Relaxed structures from a DFT study of gaseous ReF; name: rhenium monofluoride

They can include metastable forms and fragments. An ion may have rearranged or come apart. Learned potentials proposed many of the starting structures.

The neutral form of ReF (1 F and 1 Re atoms, quintet), relaxed in ωB97X-D3(BJ):
2
pbc="F F F"
Re 0.602 0.688 0.123
F -0.602 -0.688 -0.123

The cation of ReF (1 F and 1 Re atoms, charge +1, sextet), relaxed in ωB97X-D3(BJ):
2
pbc="F F F"
Re 0.594 0.68 0.105
F -0.594 -0.68 -0.105

The anion of ReF (1 F and 1 Re atoms, charge -1, sextet), relaxed in ωB97X-D3(BJ):
2
pbc="F F F"
Re 0.667 0.764 0.118
F -0.667 -0.764 -0.118
